Relaxed structures from a DFT study of one Hf atom on free-standing monolayer 1H-WSe2 with one Se vacancy in the upper face

They can include metastable forms and reference structures, such as a clean host or a free molecule. Learned potentials proposed many of the starting structures, and made any amorphous part.

A slab (HfSe53W27, net moment 2 μB), relaxed in r2SCAN+rVV10:
81
Lattice="14.8463 8.5715 0 -14.8463 8.5715 0 0 0 17" pbc="T T F"
Se -0.001 0.023 6.672
Se -1.647 2.933 6.791
Se 1.645 2.934 6.79
Se -11.504 8.565 6.79
Se 11.502 8.565 6.791
Se -1.7 14.284 6.789
Se 1.698 14.284 6.789
Se -4.947 2.879 6.879
Se 4.945 2.879 6.879
Se -9.866 5.719 6.869
Se -6.586 5.734 6.896
Se -3.301 5.741 6.892
Se 3.299 5.741 6.891
Se 6.583 5.734 6.896
Se 9.864 5.719 6.869
Se -0.001 5.774 6.87
Se -8.245 8.594 6.891
Se -4.95 8.595 6.908
Se -1.655 8.608 6.897
Se 1.653 8.608 6.897
Se 4.948 8.595 6.908
Se 8.243 8.594 6.891
Se -6.609 11.441 6.896
Se -3.303 11.448 6.891
Se 3.301 11.449 6.891
Se 6.607 11.441 6.896
Se -0.001 11.455 6.879
W -1.618 0.956 8.38
W 1.616 0.957 8.378
W -0.001 15.297 8.376
W -3.278 3.81 8.529
W -0.001 3.831 8.482
W 3.276 3.811 8.528
W -11.55 6.691 8.481
W 11.548 6.69 8.481
W -9.929 9.539 8.528
W 9.927 9.539 8.528
W -1.642 12.435 8.528
W 1.64 12.435 8.528
W -6.59 3.827 8.559
W 6.588 3.827 8.559
W -8.245 6.686 8.552
W -4.944 6.685 8.568
W -1.65 6.695 8.553
W 1.647 6.695 8.553
W 4.941 6.685 8.568
W 8.243 6.686 8.552
W -6.607 9.544 8.568
W 6.605 9.544 8.568
W -3.299 9.555 8.569
W -0.001 9.558 8.559
W 3.297 9.555 8.568
W -4.955 12.402 8.552
W 4.953 12.402 8.552
Se -1.583 2.792 10.157
Se 1.581 2.792 10.156
Se -4.922 2.864 10.204
Se 4.92 2.864 10.204
Se -6.599 5.732 10.227
Se -3.282 5.708 10.215
Se -0.001 5.711 10.192
Se 3.28 5.708 10.215
Se 6.597 5.732 10.227
Se -9.922 5.751 10.192
Se 9.92 5.751 10.192
Se -11.658 8.581 10.156
Se -8.284 8.594 10.214
Se -4.95 8.595 10.233
Se -1.647 8.598 10.228
Se 1.644 8.598 10.227
Se 4.948 8.595 10.233
Se 8.281 8.594 10.214
Se 11.656 8.58 10.156
Se -6.604 11.454 10.227
Se -3.284 11.482 10.215
Se -0.001 11.484 10.204
Se 3.282 11.482 10.214
Se 6.602 11.454 10.227
Se -1.607 14.412 10.156
Se 1.605 14.412 10.156
Hf 0.001 0.017 10.328

A slab (HfSe53W27, net moment 2 μB), relaxed in r2SCAN+rVV10:
81
Lattice="14.8463 8.5715 0 -14.8463 8.5715 0 0 0 17" pbc="T T F"
Hf -1.71 0.992 5.89
Se -14.758 8.526 7.484
Se -4.966 2.867 7.75
Se -1.656 2.878 7.693
Se 1.691 2.888 7.654
Se 0.009 5.739 7.737
Se -11.535 8.594 7.7
Se 11.52 8.563 7.687
Se -1.652 14.238 7.66
Se -4.968 14.263 7.734
Se 1.625 14.27 7.71
Se 4.964 2.865 7.751
Se -6.607 5.717 7.781
Se -3.31 5.716 7.763
Se 3.312 5.732 7.76
Se 6.597 5.72 7.769
Se -8.249 8.571 7.767
Se -4.956 8.564 7.784
Se -1.654 8.568 7.772
Se 1.655 8.582 7.773
Se 4.948 8.583 7.784
Se 8.238 8.58 7.762
Se -6.604 11.417 7.771
Se -3.305 11.408 7.761
Se 0 11.412 7.756
Se 3.295 11.432 7.77
Se 6.589 11.435 7.782
Se 4.94 14.289 7.754
W 1.549 0.989 9.264
W 13.367 9.406 9.283
W -0.096 15.326 9.275
W -6.598 3.808 9.44
W -3.304 3.785 9.407
W 0.045 3.786 9.353
W 3.293 3.801 9.399
W 6.598 3.812 9.431
W -1.648 6.649 9.423
W -11.591 6.694 9.372
W -8.269 6.672 9.435
W -4.949 6.657 9.446
W 1.652 6.666 9.424
W 4.951 6.671 9.44
W 8.262 6.672 9.42
W -9.916 9.534 9.407
W -6.61 9.519 9.444
W -3.301 9.519 9.442
W -0.004 9.523 9.435
W 3.296 9.537 9.446
W 6.604 9.528 9.446
W 9.915 9.537 9.406
W -4.948 12.378 9.423
W -1.646 12.391 9.403
W 1.629 12.393 9.412
W 4.933 12.396 9.437
W -3.263 15.211 9.352
Se -1.565 2.723 10.981
Se 1.607 2.78 11.033
Se -11.691 8.608 10.999
Se 11.695 8.557 10.988
Se -1.612 14.365 11.038
Se 1.543 14.399 11
Se -4.924 2.841 11.093
Se 4.929 2.854 11.082
Se -6.613 5.714 11.105
Se -3.282 5.676 11.093
Se 0.006 5.664 11.064
Se 3.29 5.692 11.088
Se 6.613 5.72 11.096
Se -9.96 5.75 11.077
Se -8.289 8.577 11.098
Se -4.953 8.566 11.11
Se -1.648 8.554 11.098
Se 1.645 8.566 11.101
Se 4.95 8.577 11.11
Se 8.288 8.574 11.091
Se -6.597 11.434 11.099
Se -3.287 11.447 11.089
Se -0.009 11.448 11.087
Se 6.591 11.44 11.106
Se 3.273 11.462 11.102
Se -4.907 14.303 11.063

A slab (HfSe53W27, net moment 2 μB), relaxed in r2SCAN+rVV10:
81
Lattice="14.8463 8.5715 0 -14.8463 8.5715 0 0 0 17" pbc="T T F"
Hf 13.091 7.558 6.032
Se 0.151 0.087 7.208
Se 11.394 8.699 7.428
Se -1.617 14.089 7.425
Se -1.666 2.915 7.479
Se 9.857 5.691 7.531
Se 1.692 14.242 7.479
Se -4.994 2.912 7.588
Se 1.694 2.861 7.558
Se 4.96 2.864 7.616
Se -9.873 5.71 7.59
Se -6.606 5.729 7.633
Se -3.31 5.73 7.613
Se 0.009 5.738 7.589
Se 3.306 5.713 7.626
Se 6.58 5.713 7.618
Se -11.523 8.608 7.559
Se -8.247 8.578 7.626
Se -4.957 8.561 7.639
Se -1.651 8.559 7.628
Se 1.659 8.558 7.632
Se 4.936 8.57 7.639
Se 8.192 8.588 7.591
Se -6.609 11.413 7.618
Se -3.314 11.372 7.59
Se 0.025 11.362 7.587
Se 3.308 11.412 7.613
Se 6.587 11.434 7.629
W -1.539 0.935 9.005
W 0.038 15.34 9.003
W 1.533 0.888 9.146
W 11.586 6.689 9.084
W -3.293 3.79 9.233
W 0 3.786 9.192
W -11.568 6.679 9.192
W 8.259 6.677 9.244
W 9.855 9.57 9.238
W -1.631 12.321 9.237
W -4.935 12.385 9.244
W 1.635 12.396 9.233
W -6.61 3.823 9.291
W 3.302 3.793 9.274
W 6.599 3.81 9.287
W -8.263 6.675 9.29
W -4.95 6.66 9.302
W -1.645 6.65 9.279
W 1.649 6.651 9.289
W 4.945 6.664 9.301
W -9.911 9.535 9.274
W -6.604 9.522 9.301
W -3.301 9.514 9.295
W 0.006 9.508 9.291
W 3.292 9.526 9.302
W 6.59 9.528 9.295
W 4.937 12.393 9.279
Se 11.686 8.585 10.728
Se -1.57 14.398 10.728
Se -1.586 2.709 10.809
Se 9.992 5.769 10.838
Se 1.551 14.414 10.808
Se 1.581 2.749 10.862
Se -4.928 2.857 10.931
Se -0.003 5.647 10.919
Se -3.281 5.666 10.938
Se 6.63 5.724 10.942
Se -11.676 8.568 10.861
Se 8.278 8.569 10.933
Se 0.009 11.447 10.93
Se -6.574 11.451 10.942
Se -3.287 11.455 10.932
Se 3.266 11.469 10.938
Se 4.888 14.318 10.92
Se 4.938 2.852 10.953
Se -6.615 5.72 10.964
Se 3.289 5.685 10.958
Se -8.279 8.578 10.959
Se -4.949 8.567 10.968
Se -1.647 8.553 10.956
Se 1.646 8.555 10.964
Se 4.945 8.574 10.968
Se 6.583 11.441 10.957

A slab (HfSe53W27, net moment 2 μB), relaxed in r2SCAN+rVV10:
81
Lattice="14.8463 8.5715 0 -14.8463 8.5715 0 0 0 17" pbc="T T F"
Hf 1.687 1 5.89
Se 14.736 8.534 7.484
Se -1.714 2.897 7.656
Se 1.633 2.89 7.69
Se 4.943 2.877 7.75
Se -0.032 5.75 7.736
Se -11.545 8.575 7.689
Se 11.515 8.606 7.703
Se 1.63 14.248 7.658
Se -1.651 14.279 7.708
Se 4.944 14.274 7.735
Se -6.621 5.731 7.77
Se -3.336 5.742 7.76
Se 3.287 5.728 7.763
Se 6.584 5.728 7.781
Se 9.883 5.729 7.754
Se -8.262 8.59 7.762
Se -4.973 8.593 7.784
Se -1.679 8.592 7.773
Se 1.631 8.579 7.771
Se 4.933 8.575 7.784
Se 8.227 8.582 7.768
Se -6.613 11.445 7.781
Se -3.32 11.442 7.769
Se -0.024 11.423 7.754
Se 3.283 11.419 7.761
Se 6.581 11.428 7.771
Se 9.859 11.447 7.752
W 1.452 0.853 9.283
W -1.566 1 9.267
W 0.069 15.331 9.272
W -6.621 3.823 9.432
W -3.316 3.812 9.4
W -0.067 3.798 9.353
W 3.28 3.797 9.406
W 6.574 3.819 9.44
W -8.286 6.683 9.421
W -4.974 6.681 9.44
W -1.675 6.677 9.423
W 1.625 6.661 9.422
W 4.926 6.668 9.446
W 8.245 6.683 9.435
W 11.569 6.704 9.372
W -9.939 9.549 9.406
W -6.628 9.539 9.446
W -3.32 9.547 9.446
W -0.02 9.533 9.434
W 3.278 9.53 9.441
W 6.587 9.529 9.445
W 9.894 9.545 9.409
W -4.956 12.407 9.436
W -1.653 12.403 9.411
W 1.623 12.402 9.401
W 4.924 12.389 9.423
W 3.238 15.221 9.352
Se 1.541 2.738 10.983
Se -1.628 2.792 11.034
Se -11.721 8.569 10.987
Se 11.67 8.618 11
Se -1.567 14.408 11
Se 1.587 14.375 11.036
Se -4.952 2.865 11.083
Se 4.9 2.852 11.093
Se -6.636 5.731 11.096
Se -3.313 5.704 11.088
Se -0.029 5.676 11.063
Se 3.259 5.687 11.093
Se 6.59 5.725 11.105
Se 9.936 5.761 11.077
Se -8.312 8.585 11.092
Se -4.973 8.588 11.11
Se -1.668 8.577 11.101
Se 1.625 8.565 11.097
Se 4.93 8.577 11.11
Se 8.266 8.587 11.099
Se 6.574 11.445 11.1
Se -6.614 11.451 11.105
Se -3.297 11.472 11.101
Se -0.015 11.458 11.085
Se 3.263 11.457 11.088
Se 4.883 14.314 11.063

A slab (HfSe53W27, net moment 2 μB), relaxed in r2SCAN+rVV10:
81
Lattice="14.8463 8.5715 0 -14.8463 8.5715 0 0 0 17" pbc="T T F"
Se -14.738 8.513 6.576
Se 1.918 14.127 6.592
Se -1.683 3.234 6.738
Se 11.376 8.43 6.727
Se -11.418 8.53 6.724
Se 9.669 5.595 6.79
Se -9.739 5.659 6.802
Se 0.009 5.965 6.847
Se 3.387 11.367 6.846
Se -1.67 14.314 6.821
Se -4.893 2.892 6.864
Se 4.853 2.861 6.927
Se -6.532 5.735 6.875
Se 3.23 5.687 6.948
Se 6.486 5.68 6.934
Se -3.302 5.872 6.912
Se 4.948 8.526 6.907
Se 8.212 8.529 6.897
Se -8.228 8.585 6.887
Se 1.67 8.639 6.909
Se -4.959 8.656 6.9
Se -1.668 8.696 6.913
Se -6.69 11.418 6.926
Se 6.665 11.385 6.871
Se -3.341 11.489 6.9
Se 0.005 11.468 6.855
Se 1.5 2.811 6.993
W 13.256 7.918 8.284
W 0.477 15.098 8.281
W -11.414 6.609 8.42
W -13.094 9.137 8.416
W -6.547 3.814 8.533
W 11.169 6.52 8.497
W -8.197 6.657 8.525
W -9.927 9.484 8.542
W 9.897 9.552 8.5
W -1.639 12.437 8.515
W 1.734 12.382 8.47
W 5.017 12.363 8.506
Hf -0.832 1.762 8.583
W 3.199 3.761 8.6
W 6.508 3.783 8.603
W -3.331 3.955 8.556
W -0.056 4.213 8.585
W 8.174 6.607 8.574
W 4.877 6.651 8.605
W -4.952 6.769 8.566
W -1.633 6.817 8.587
W 1.631 6.765 8.599
W -6.624 9.534 8.582
W 3.342 9.536 8.566
W 6.599 9.495 8.56
W -3.329 9.621 8.582
W 0.016 9.618 8.562
W -5.032 12.39 8.58
Se -1.516 14.518 10.01
Se 1.439 2.601 10.113
Se 11.633 8.592 10.087
Se -4.915 2.865 10.195
Se -9.83 5.685 10.164
Se -6.57 5.721 10.207
Se -3.323 5.856 10.228
Se -11.547 8.427 10.202
Se -8.274 8.546 10.217
Se 8.276 8.568 10.197
Se -1.655 8.717 10.246
Se 1.668 8.679 10.246
Se 6.642 11.425 10.195
Se -3.287 11.541 10.226
Se 0.035 11.547 10.182
Se 3.352 11.458 10.186
Se 1.798 14.291 10.165
Se 4.845 2.8 10.25
Se 3.22 5.679 10.268
Se 6.514 5.694 10.263
Se 9.757 5.661 10.327
Se 0.001 5.959 10.343
Se -4.961 8.644 10.259
Se 4.956 8.571 10.254
Se -6.668 11.416 10.259
Se -1.716 3.24 10.424

A slab (HfSe53W27, net moment 2 μB), relaxed in r2SCAN+rVV10:
81
Lattice="14.8463 8.5715 0 -14.8463 8.5715 0 0 0 17" pbc="T T F"
Se -2.469 3.375 6.069
Se 1.677 2.844 7.243
Se 0.155 16.932 7.25
Se 0.045 5.793 7.408
Se -3.349 5.898 7.385
Se -11.5 8.555 7.408
Se 9.725 11.388 7.378
Se -1.667 14.223 7.447
Se 1.722 14.175 7.399
Hf -0.98 2.078 7.486
Se -6.623 5.745 7.469
Se 3.311 5.736 7.478
Se 6.609 5.717 7.485
Se 8.244 8.549 7.473
Se -8.244 8.58 7.477
Se -4.964 8.622 7.485
Se -1.638 8.62 7.489
Se 1.67 8.61 7.487
Se 4.955 8.568 7.494
Se -9.876 11.435 7.457
Se -6.593 11.428 7.489
Se -3.286 11.431 7.496
Se 0.014 11.419 7.5
Se 3.324 11.403 7.493
Se 6.561 11.422 7.481
Se -4.953 14.275 7.459
Se 4.962 14.275 7.477
Se 11.697 8.674 7.586
W -3.383 3.87 8.829
W 1.618 0.951 8.952
W 0.06 15.17 9.032
W 3.271 3.771 9.087
W 6.603 3.812 9.143
W 0.254 3.946 9.087
W -8.257 6.683 9.147
W -4.963 6.709 9.13
W -1.628 6.664 9.087
W 1.655 6.716 9.143
W -9.911 9.526 9.118
W 9.876 9.546 9.115
W 8.219 12.392 9.12
W -3.335 15.211 9.145
W 3.277 15.23 9.097
W 4.96 6.662 9.152
W 8.269 6.657 9.152
W -6.612 9.53 9.163
W -3.307 9.539 9.161
W 0.02 9.534 9.168
W 3.316 9.525 9.172
W 6.604 9.519 9.153
W -4.945 12.382 9.152
W -1.633 12.381 9.16
W 1.677 12.352 9.153
W 4.947 12.38 9.161
W 13.475 8.707 9.475
Se -1.572 2.616 10.022
Se -4.872 2.906 10.684
Se -3.276 5.625 10.678
Se -11.676 8.586 10.715
Se 1.626 2.748 10.766
Se 4.916 2.86 10.778
Se -9.923 5.742 10.799
Se -6.596 5.723 10.8
Se -0.002 5.748 10.816
Se 3.286 5.675 10.778
Se 6.606 5.709 10.816
Se -1.653 8.543 10.796
Se -8.289 8.582 10.817
Se -4.953 8.574 10.828
Se 1.665 8.583 10.841
Se 4.966 8.558 10.829
Se 8.265 8.582 10.81
Se -6.605 11.432 10.821
Se -3.287 11.441 10.83
Se 0.013 11.434 10.835
Se 3.317 11.43 10.843
Se 6.613 11.435 10.817
Se -4.948 14.262 10.828
Se 1.639 14.314 10.785
Se -1.6 14.368 10.789
Se 11.484 8.51 10.931

A slab (HfSe53W27, net moment 2 μB), relaxed in r2SCAN+rVV10:
81
Lattice="14.8463 8.5715 0 -14.8463 8.5715 0 0 0 17" pbc="T T F"
Se -14.744 8.511 6.65
Se -1.653 3.083 6.799
Se 11.35 8.46 6.8
Se 1.623 2.889 6.947
Se -11.498 8.539 6.933
Se -1.692 14.292 6.946
Se 1.702 14.258 6.932
Se -4.973 2.87 6.958
Se 4.921 2.86 7
Se -9.861 5.692 6.972
Se -6.598 5.729 6.995
Se 3.273 5.72 7.014
Se 6.547 5.708 7.01
Se 9.806 5.664 6.97
Se -3.329 5.78 6.982
Se -0.003 5.817 6.97
Se -8.245 8.574 7
Se -4.964 8.603 7.014
Se -1.671 8.618 7.01
Se 1.634 8.607 7.013
Se 4.913 8.567 7.014
Se 8.176 8.563 6.982
Se -6.638 11.423 7.013
Se -3.318 11.447 7.014
Se 3.299 11.423 7
Se 6.585 11.42 6.995
Se -0.017 11.45 7
Hf -1.68 0.969 8.297
W -13.265 9.455 8.547
W 0.025 15.329 8.546
W -6.604 3.812 8.647
W -3.315 3.84 8.6
W -0.016 3.881 8.578
W 11.477 6.643 8.578
W -11.522 6.651 8.605
W -9.913 9.518 8.648
W 9.863 9.521 8.6
W 1.647 12.396 8.647
W 3.254 3.79 8.656
W 6.559 3.806 8.679
W -8.25 6.666 8.66
W -4.962 6.695 8.67
W -1.666 6.703 8.658
W 1.63 6.7 8.673
W 4.914 6.667 8.685
W 8.208 6.661 8.658
W -6.619 9.529 8.684
W 3.283 9.538 8.684
W 6.566 9.52 8.67
W -3.317 9.553 8.685
W -0.017 9.558 8.678
W -4.988 12.38 8.673
W -1.656 12.428 8.656
W 4.948 12.382 8.66
Se -1.624 2.844 10.23
Se 11.571 8.554 10.23
W 14.688 8.66 10.18
Se -4.936 2.849 10.278
Se 1.543 2.791 10.27
Se 4.9 2.842 10.33
Se -9.906 5.718 10.316
Se -6.603 5.71 10.326
Se -3.308 5.71 10.31
Se -0.022 5.728 10.312
Se 3.256 5.695 10.336
Se 6.57 5.715 10.343
Se 9.874 5.725 10.312
Se -11.611 8.55 10.264
Se -8.279 8.566 10.334
Se -1.665 8.595 10.343
Se 1.628 8.596 10.348
Se 8.246 8.58 10.31
Se -6.632 11.434 10.348
Se 6.599 11.434 10.326
Se -3.305 11.475 10.336
Se -0.011 11.477 10.329
Se 3.288 11.457 10.333
Se -1.646 14.41 10.27
Se 1.635 14.351 10.264
Se -4.963 8.587 10.35
Se 4.927 8.575 10.35

A slab (HfSe53W27, net moment 2 μB), relaxed in r2SCAN+rVV10:
81
Lattice="14.8463 8.5715 0 -14.8463 8.5715 0 0 0 17" pbc="T T F"
Se -2.339 14.042 6.483
Se 2.33 14.042 6.483
Se -0.004 0.076 6.875
Se -0.005 11.408 6.919
Hf -0.004 14.611 6.92
Se -11.487 8.627 7.026
Se 11.478 8.627 7.026
Se -4.963 2.882 7.147
Se -1.684 2.891 7.059
Se 1.675 2.891 7.059
Se 4.954 2.882 7.147
Se -9.711 5.723 7.113
Se -3.308 5.722 7.148
Se -0.004 5.708 7.119
Se 3.299 5.722 7.148
Se 9.702 5.723 7.113
Se -1.674 8.546 7.095
Se 1.665 8.547 7.095
Se -3.404 11.331 7.064
Se 3.395 11.331 7.064
Se -6.647 11.416 7.146
Se 6.638 11.416 7.146
Se -6.556 5.716 7.175
Se 6.547 5.716 7.175
Se -4.972 8.549 7.163
Se 4.963 8.549 7.163
Se -8.215 8.582 7.152
Se 8.206 8.582 7.152
W -1.673 12.421 8.55
W 1.664 12.421 8.549
W -11.525 6.67 8.619
W 11.516 6.67 8.619
W -13.212 9.471 8.647
W 13.203 9.471 8.647
W -0.005 3.761 8.74
W -0.004 9.553 8.697
W -6.592 3.813 8.836
W -3.292 3.808 8.793
W 3.283 3.808 8.793
W 6.583 3.813 8.836
W -8.192 6.69 8.834
W -4.929 6.665 8.846
W -1.644 6.666 8.792
W 1.635 6.666 8.792
W 4.92 6.665 8.846
W 8.183 6.69 8.834
W -9.896 9.531 8.782
W -6.599 9.533 8.835
W -3.3 9.511 8.785
W 3.291 9.511 8.785
W 6.59 9.533 8.835
W 9.887 9.531 8.782
W -4.979 12.384 8.764
W 4.97 12.384 8.764
W -0.005 15.881 9.104
Se -0.004 11.549 10.236
Se -11.636 8.523 10.344
Se 11.627 8.523 10.344
Se -1.646 14.366 10.306
Se 1.637 14.366 10.306
Se -1.608 2.731 10.39
Se 1.599 2.731 10.39
Se -9.945 5.749 10.392
Se -0.004 5.663 10.434
Se 9.936 5.749 10.392
Se -1.609 8.61 10.424
Se 1.6 8.61 10.424
Se -3.23 11.501 10.358
Se 3.221 11.501 10.358
Se -4.923 2.845 10.475
Se 4.914 2.845 10.475
Se -6.58 5.714 10.517
Se -3.258 5.699 10.486
Se 3.249 5.699 10.486
Se 6.571 5.714 10.517
Se -8.27 8.594 10.495
Se -4.924 8.594 10.495
Se 4.915 8.594 10.495
Se 8.262 8.594 10.495
Se -6.581 11.45 10.487
Se 6.572 11.45 10.487

A slab (HfSe53W27, net moment 2 μB), relaxed in r2SCAN+rVV10:
81
Lattice="14.8463 8.5715 0 -14.8463 8.5715 0 0 0 17" pbc="T T F"
Se 14.354 8.847 5.495
Hf -14.264 8.236 7.508
Se 1.623 2.823 8.137
Se -11.625 8.599 8.128
Se -1.632 14.324 8.137
Se 1.586 14.336 8.128
Se -1.568 2.733 8.168
Se -4.903 2.83 8.178
Se 4.947 2.869 8.159
Se -9.918 5.725 8.155
Se -6.593 5.703 8.17
Se -3.276 5.665 8.173
Se 0.003 5.705 8.161
Se 3.3 5.705 8.166
Se 6.608 5.72 8.168
Se -8.27 8.577 8.165
Se -4.947 8.554 8.17
Se -1.651 8.559 8.169
Se 1.654 8.569 8.167
Se 4.964 8.578 8.17
Se 8.301 8.575 8.172
Se 11.695 8.562 8.169
Se -6.594 11.425 8.167
Se -3.292 11.432 8.167
Se -0.012 11.422 8.159
Se 3.283 11.443 8.164
Se 6.61 11.429 8.17
Se -4.939 14.287 8.162
W -1.339 0.775 9.789
W 1.437 0.984 9.836
W -6.577 3.797 9.832
W -3.242 3.751 9.84
W 0.025 3.787 9.822
W 3.293 3.791 9.829
W 6.598 3.809 9.829
W -4.934 6.643 9.832
W -1.641 6.649 9.832
W -8.268 6.668 9.822
W 1.651 6.659 9.83
W 4.953 6.667 9.83
W 8.267 6.667 9.832
W -9.937 9.545 9.821
W -6.608 9.515 9.829
W -3.298 9.52 9.831
W 0 9.523 9.829
W 3.302 9.535 9.828
W 6.626 9.522 9.832
W 9.976 9.503 9.839
W -4.942 12.383 9.831
W -1.637 12.394 9.83
W 1.611 12.402 9.822
W 4.937 12.396 9.822
W -3.266 15.227 9.822
W 3.255 15.261 9.809
W -0.131 15.404 9.836
Se -1.559 2.716 11.473
Se -4.909 2.833 11.495
Se 1.625 2.831 11.505
Se -9.939 5.737 11.477
Se -6.603 5.709 11.488
Se -3.276 5.671 11.497
Se 0.004 5.697 11.497
Se 3.302 5.706 11.492
Se 6.607 5.717 11.493
Se -11.668 8.583 11.455
Se -8.287 8.577 11.484
Se -4.951 8.556 11.492
Se -1.649 8.562 11.494
Se 1.655 8.571 11.492
Se 4.961 8.579 11.491
Se 8.297 8.572 11.496
Se 11.715 8.564 11.472
Se -9.902 11.421 11.494
Se -6.597 11.423 11.492
Se -3.291 11.43 11.492
Se 0.004 11.435 11.495
Se 6.601 11.434 11.488
Se 3.275 11.457 11.484
Se -4.932 14.29 11.496
Se -1.638 14.319 11.505
Se 1.579 14.381 11.456

A slab (HfSe53W27), relaxed in r2SCAN+rVV10:
81
Lattice="14.8463 8.5715 0 -14.8463 8.5715 0 0 0 17" pbc="T T F"
Se 11.411 8.613 5.796
Se -11.417 8.532 7.462
Se -14.797 8.552 7.526
Se 1.692 14.25 7.532
Se -4.962 2.881 7.632
Se 1.644 2.857 7.591
Se 4.964 2.873 7.612
Se -9.836 5.681 7.581
Se -6.562 5.712 7.62
Se 0.004 5.696 7.642
Se 3.311 5.685 7.646
Se 6.623 5.726 7.646
Se 9.957 5.77 7.621
Se -8.18 8.581 7.588
Se -4.905 8.581 7.622
Se -1.631 8.558 7.646
Se 1.662 8.557 7.635
Se 4.951 8.551 7.644
Se 8.241 8.584 7.638
Se -3.264 11.447 7.631
Se 0.022 11.423 7.62
Se 3.318 11.405 7.615
Se 6.612 11.404 7.644
Se -6.559 11.458 7.617
Se -1.589 14.301 7.579
Se -3.274 5.68 7.669
Se -1.663 2.691 7.859
W 11.855 9.032 7.988
W -13.064 9.398 9.098
W -11.513 6.664 9.197
W -9.858 9.507 9.235
W 0.118 15.251 9.206
W -6.6 3.826 9.314
W 3.283 3.755 9.284
W -8.218 6.679 9.259
W -4.932 6.685 9.297
W -1.625 6.655 9.323
W 1.662 6.653 9.304
W 4.951 6.65 9.312
W 8.283 6.687 9.305
W -6.561 9.542 9.276
W -3.273 9.542 9.299
W 0.022 9.526 9.298
W 3.305 9.516 9.3
W 6.582 9.5 9.327
W 9.755 9.605 9.34
W -8.226 12.376 9.285
W -4.913 12.414 9.291
W -1.605 12.407 9.283
W 1.678 12.391 9.268
W 4.96 12.373 9.278
W -3.209 15.241 9.254
W -3.354 3.805 9.378
W 0.012 3.84 9.351
Hf -0.885 0.933 9.905
Se 11.638 8.669 10.765
Se 1.589 2.636 10.917
Se -9.887 5.731 10.905
Se -11.529 8.527 10.874
Se -8.225 8.582 10.924
Se -9.889 11.394 10.93
Se -6.567 11.444 10.949
Se 0.033 11.448 10.949
Se -1.527 14.38 10.923
Se 1.701 14.35 10.908
Se -4.999 2.901 11.041
Se -6.603 5.749 10.957
Se 0.042 5.735 11.001
Se 3.299 5.656 10.965
Se 6.624 5.699 10.956
Se -3.31 5.753 10.987
Se 9.966 5.758 10.956
Se 8.202 8.537 11.037
Se -4.93 8.597 10.958
Se -1.63 8.585 10.968
Se 1.662 8.568 10.967
Se 4.926 8.551 10.983
Se 3.307 11.442 10.95
Se 6.582 11.431 10.966
Se -3.261 11.466 10.953
Se -1.644 3.054 11.204

A slab (HfSe53W27), relaxed in r2SCAN+rVV10:
81
Lattice="14.8463 8.5715 0 -14.8463 8.5715 0 0 0 17" pbc="T T F"
Se -0.012 0.018 6.672
Se -1.658 2.928 6.79
Se 1.634 2.928 6.79
Se -11.514 8.559 6.79
Se 11.491 8.559 6.79
Se -1.71 14.279 6.79
Se 1.687 14.279 6.79
Se -4.957 2.872 6.88
Se 4.934 2.873 6.88
Se -9.877 5.713 6.869
Se -6.596 5.728 6.897
Se -3.312 5.736 6.892
Se 3.289 5.736 6.891
Se 6.573 5.728 6.897
Se 9.854 5.713 6.869
Se -0.012 5.769 6.869
Se -8.256 8.588 6.892
Se -4.961 8.589 6.908
Se -1.666 8.602 6.896
Se 1.642 8.602 6.896
Se 4.937 8.589 6.908
Se 8.232 8.588 6.892
Se -6.619 11.435 6.897
Se -3.314 11.443 6.892
Se -0.012 11.45 6.88
Se 3.29 11.443 6.892
Se 6.596 11.435 6.897
W -1.629 0.951 8.379
W 1.606 0.951 8.379
W -0.012 15.292 8.377
W -3.289 3.805 8.529
W -0.012 3.825 8.482
W 3.266 3.805 8.529
W -11.56 6.685 8.482
W 11.537 6.684 8.482
W -9.94 9.533 8.529
W 9.917 9.533 8.529
W -1.653 12.429 8.529
W 1.63 12.429 8.529
W -6.6 3.821 8.559
W 6.577 3.821 8.559
W -8.256 6.68 8.553
W -4.954 6.679 8.569
W -1.66 6.689 8.553
W 1.637 6.689 8.552
W 4.931 6.679 8.569
W 8.232 6.68 8.553
W -6.618 9.538 8.569
W -3.31 9.549 8.569
W 3.287 9.549 8.569
W 6.594 9.538 8.569
W -0.012 9.553 8.559
W -4.965 12.397 8.553
W 4.942 12.397 8.553
Se -1.594 2.786 10.156
Se 1.57 2.786 10.156
Se -4.933 2.858 10.204
Se 4.909 2.858 10.204
Se -9.933 5.745 10.192
Se -6.61 5.726 10.228
Se -3.293 5.702 10.215
Se -0.012 5.705 10.192
Se 3.269 5.702 10.215
Se 6.586 5.726 10.228
Se 9.909 5.745 10.192
Se -11.67 8.574 10.157
Se -8.294 8.588 10.215
Se -4.961 8.589 10.233
Se -1.657 8.592 10.227
Se 1.634 8.592 10.227
Se 4.937 8.589 10.233
Se 8.271 8.588 10.215
Se 11.647 8.574 10.157
Se -6.615 11.448 10.227
Se 6.592 11.448 10.227
Se -3.295 11.476 10.215
Se -0.012 11.478 10.204
Se 3.271 11.476 10.215
Se -1.618 14.406 10.156
Se 1.595 14.406 10.156
Hf -0.011 0.014 10.328
